Relaxed surfaces of SrIn2As2 (P2/m)

Miller indices refer to the conventional cell with roughly a = 10.1 Å, b = 4.3 Å, c = 13.2 Å, beta = 95.5°. A slab's termination, or an adsorbate's site, needn't be the most stable one. Unless it was free, the lattice is the bulk crystal's, which may come from another functional.

A (001) slab (8 As, 8 In and 4 Sr atoms), relaxed in r2SCAN with the first 8 atoms held:
20
Lattice="4.2558 0 0 0 10.1453 0 0 0 26.4967" pbc="T T F"
Sr 0 0 11.371
As 2.128 2.23 11.831
In 0 3.888 12.14
In 2.128 7.954 13.599
As 0 9.404 14.5
As 0 3.953 14.843
Sr 2.128 1.591 15.042
In 2.128 5.612 15.042
As 0 6.2 7.793
Sr 2.128 8.584 7.954
In 2.128 4.627 8.119
As 0 0.604 8.275
In 2.128 1.997 9.064
In 0 6.253 10.583
As 2.128 7.889 10.946
In 0 8.227 17.044
As 2.128 6.657 17.552
Sr 0 4.383 17.903
In 0 0.585 18.296
As 2.128 2.146 18.264

A (210) slab (32 As, 32 In and 16 Sr atoms), relaxed in r2SCAN:
80
Lattice="13.1718 0 0 1.0177 13.2038 0 0 0 27.2476" pbc="T T F"
In 4.126 1.802 8.243
As 4.103 4.444 8.181
As 1.337 7.336 8.515
Sr 4.622 7.574 8.534
As 4.218 10.711 8.53
In 6.737 11.373 8.516
As 6.535 0.704 8.594
In 1.471 4.681 8.61
Sr 1.063 10.432 8.721
As 12.874 0.261 8.826
Sr 7.137 3.822 8.758
As 7.667 6.891 8.883
In 11.914 7.56 8.896
As 11.066 10.077 8.97
Sr 9.755 0.075 9.147
As 10.064 3.188 9.119
In 3.31 13.151 9.107
In 12.645 2.826 9.448
In 8.474 9.366 9.447
In 9.957 5.767 9.675
In 4.125 4.545 10.965
In 5.838 0.899 11.283
In 1.424 7.456 11.31
As 4.08 7.181 11.548
In 11.759 10.331 11.609
As 3.175 0.347 11.725
Sr 4.475 10.347 11.707
As 6.474 3.489 11.826
As 1.25 10.099 11.822
Sr 13.165 0.009 11.97
Sr 7.118 6.617 11.99
As 7.707 9.728 12.11
As 12.945 3.108 12.171
Sr 9.72 2.877 12.289
As 10.99 12.862 12.264
In 2.429 2.87 12.369
As 10.131 6.031 12.424
In 12.793 5.757 12.7
In 8.374 12.272 12.769
In 10.074 8.669 12.996
In 4.116 7.278 14.252
In 5.815 3.675 14.479
In 1.397 10.19 14.547
As 4.059 9.916 14.823
In 11.76 13.077 14.878
As 3.199 3.085 14.984
Sr 4.469 13.07 14.959
As 6.482 6.219 15.138
As 1.244 12.839 15.077
Sr 13.178 2.734 15.278
Sr 7.072 9.33 15.257
As 12.94 5.848 15.426
As 7.716 12.458 15.421
As 9.997 2.396 15.523
Sr 9.714 5.6 15.541
In 2.431 5.617 15.639
As 10.109 8.767 15.699
In 12.766 8.491 15.938
In 7.334 1.844 15.965
In 10.064 11.402 16.282
In 4.232 10.18 17.573
In 5.716 6.581 17.801
In 1.545 13.121 17.799
Sr 3.417 2.668 18.1
In 10.88 2.797 18.14
As 4.126 12.759 18.128
As 3.123 5.871 18.277
As 0.298 2.483 18.422
In 2.275 8.387 18.352
As 6.522 9.057 18.365
Sr 13.126 5.515 18.527
Sr 7.052 12.126 18.49
In 12.718 11.266 18.637
As 6.637 2.04 18.654
In 7.452 4.574 18.732
As 9.972 5.236 18.718
Sr 9.568 8.373 18.714
As 12.852 8.611 18.733
In 9.046 0.942 19.005
As 10.087 11.503 19.067

A (001) slab (8 As, 8 In and 4 Sr atoms), relaxed in r2SCAN with the first 9 atoms held:
20
Lattice="4.2558 0 0 0 10.1453 0 0 0 27.0462" pbc="T T F"
As 0 9.404 11.598
As 0 3.953 11.941
Sr 2.128 1.591 12.14
In 2.128 5.612 12.14
In 0 8.383 14.149
As 2.128 6.741 14.64
Sr 0 4.412 15.022
As 2.128 2.083 15.404
In 0 0.441 15.895
As 2.128 7.888 7.952
In 0 6.271 8.293
Sr 0 0.023 8.486
As 2.128 2.115 8.867
In 0 3.622 9.269
In 2.128 7.965 10.708
Sr 2.128 7.123 17.776
In 2.128 3.415 17.935
As 0 4.949 18.149
As 0 9.412 18.399
In 2.128 0.805 18.842

A (110) slab (24 As, 24 In and 12 Sr atoms), relaxed in r2SCAN with the first 22 atoms held:
60
Lattice="11.0018 0 0 -1.2184 13.1154 0 0 0 27.273" pbc="T T F"
In 7.73 5.549 11.622
In 2.139 9.302 11.73
As 8.672 2.985 11.917
Sr 8.137 12.962 12.081
As 8.82 9.825 12.246
In 4.352 3.507 12.433
In 9.762 7.261 12.541
As 5.393 5.988 12.967
As 5.257 12.46 13.162
In 6.511 2.03 13.282
Sr 5.847 9.242 13.284
In 1.939 0.557 13.614
As 1.999 3.257 13.745
Sr 2.422 6.328 14.042
As 2.845 9.4 14.34
In 2.906 12.099 14.47
Sr 9.999 3.415 14.8
In 9.335 10.626 14.803
As 10.589 0.197 14.922
As -0.548 6.668 15.118
In 6.084 5.396 15.543
In 0.493 9.15 15.651
As 10.411 2.987 7.963
In 9.518 5.37 8.096
Sr 9.723 13.046 8.16
As -0.647 10.06 8.305
In -0.027 7.653 8.803
In 6.161 3.652 9.035
As 7.103 6.154 8.985
As 6.964 12.527 9.165
In 8.339 2.022 9.279
Sr 7.433 9.472 9.41
As 3.654 3.42 9.756
Sr 4.157 6.514 10.14
In 3.804 0.789 10.233
As 4.47 9.464 10.41
In 4.735 12.064 10.506
Sr 0.687 3.527 10.822
In -0.017 10.748 10.81
As 1.272 0.343 10.947
As 1.097 6.813 11.108
As 6.986 2.824 15.898
Sr 6.472 12.8 16.07
As 7.197 9.681 16.318
In 2.648 3.518 16.398
In 8.137 7.041 16.554
In 4.689 1.698 16.709
As 3.756 5.883 16.857
Sr 4.106 8.964 17.13
As 3.587 12.23 17.15
In 0.107 0.561 17.593
As 0.405 3.152 17.715
In 1.051 11.843 17.85
Sr 0.792 6.132 17.946
As 1.186 9.229 18.354
Sr 8.581 3.283 18.63
In 8.074 10.889 18.618
As 8.823 0.227 18.958
As 8.838 6.339 19.069
In 9.682 8.736 19.179
